Relaxed structures: HfNb3O6

In HfNb3O6, every O atom was replaced by S or Se. Each began in the structure of HfNb3O6, and the atoms and the lattice relaxed within its symmetry.

HfNb3O6 (R-3), relaxed in LDA (VASP):
{"group": "R-3", "cell": {"a": 8.085, "c": 14.46}, "sites": [["Hf", "6c", 0, 0, 0.2255], ["Nb", "18f", 0.0233, 0.2129, 0.4222], ["O", "18f", 0.0245, 0.2056, 0.6733], ["O", "18f", 0.084, 0.5016, 0.8306]]}

HfNb3O6 (R-3), relaxed in LAK (VASP):
{"group": "R-3", "cell": {"a": 8.26, "c": 14.796}, "sites": [["Hf", "6c", 0, 0, 0.2246], ["Nb", "18f", 0.0182, 0.2096, 0.4227], ["O", "18f", 0.0206, 0.2015, 0.6735], ["O", "18f", 0.0852, 0.5102, 0.8309]]}

HfNb3S6 (R-3), relaxed in PBEsol (our DFT code):
{"group": "R-3", "cell": {"a": 9.116, "c": 16.956}, "sites": [["Hf", "6c", 0, 0, 0.2477], ["Nb", "18f", 0.0398, 0.2089, 0.4277], ["S", "18f", 0.0421, 0.2437, 0.6669], ["S", "18f", 0.0496, 0.2439, 0.1653]]}

HfNb3S6 (R-3), relaxed in r2SCAN (our DFT code):
{"group": "R-3", "cell": {"a": 9.297, "c": 17.136}, "sites": [["Hf", "6c", 0, 0, 0.2448], ["Nb", "18f", 0.038, 0.2052, 0.4288], ["S", "18f", 0.0388, 0.2357, 0.6675], ["S", "18f", 0.059, 0.2464, 0.1644]]}

HfNb3S6 (R-3), relaxed in LDA (VASP):
{"group": "R-3", "cell": {"a": 9.053, "c": 16.912}, "sites": [["Hf", "6c", 0, 0, 0.2484], ["Nb", "18f", 0.0407, 0.2102, 0.4276], ["S", "18f", 0.0438, 0.2454, 0.6671], ["S", "18f", 0.0455, 0.2419, 0.1657]]}

HfNb3S6 (R-3), relaxed in LAK (VASP):
{"group": "R-3", "cell": {"a": 9.465, "c": 17.364}, "sites": [["Hf", "6c", 0, 0, 0.2437], ["Nb", "18f", 0.0367, 0.2035, 0.4295], ["S", "18f", 0.0377, 0.2307, 0.6681], ["S", "18f", 0.0636, 0.2463, 0.1644]]}

HfNb3Se6 (R-3), relaxed in PBEsol (our DFT code):
{"group": "R-3", "cell": {"a": 9.483, "c": 17.618}, "sites": [["Hf", "6c", 0, 0, 0.2532], ["Nb", "18f", 0.0399, 0.2017, 0.4305], ["Se", "18f", 0.0449, 0.2506, 0.6662], ["Se", "18f", 0.0455, 0.2416, 0.1654]]}

HfNb3Se6 (R-3), relaxed in r2SCAN (our DFT code):
{"group": "R-3", "cell": {"a": 9.686, "c": 17.856}, "sites": [["Hf", "6c", 0, 0, 0.2494], ["Nb", "18f", 0.0378, 0.198, 0.4316], ["Se", "18f", 0.0417, 0.241, 0.6666], ["Se", "18f", 0.0557, 0.2446, 0.1645]]}

HfNb3Se6 (R-3), relaxed in LDA (VASP):
{"group": "R-3", "cell": {"a": 9.414, "c": 17.551}, "sites": [["Hf", "6c", 0, 0, 0.2536], ["Nb", "18f", 0.0405, 0.2029, 0.4303], ["Se", "18f", 0.0421, 0.2397, 0.1658], ["Se", "18f", 0.0461, 0.2522, 0.6665]]}

HfNb3Se6 (R-3), relaxed in LAK (VASP):
{"group": "R-3", "cell": {"a": 9.879, "c": 18.15}, "sites": [["Hf", "6c", 0, 0, 0.2495], ["Nb", "18f", 0.0365, 0.1963, 0.4326], ["Se", "18f", 0.0412, 0.2362, 0.6665], ["Se", "18f", 0.0604, 0.2447, 0.1646]]}
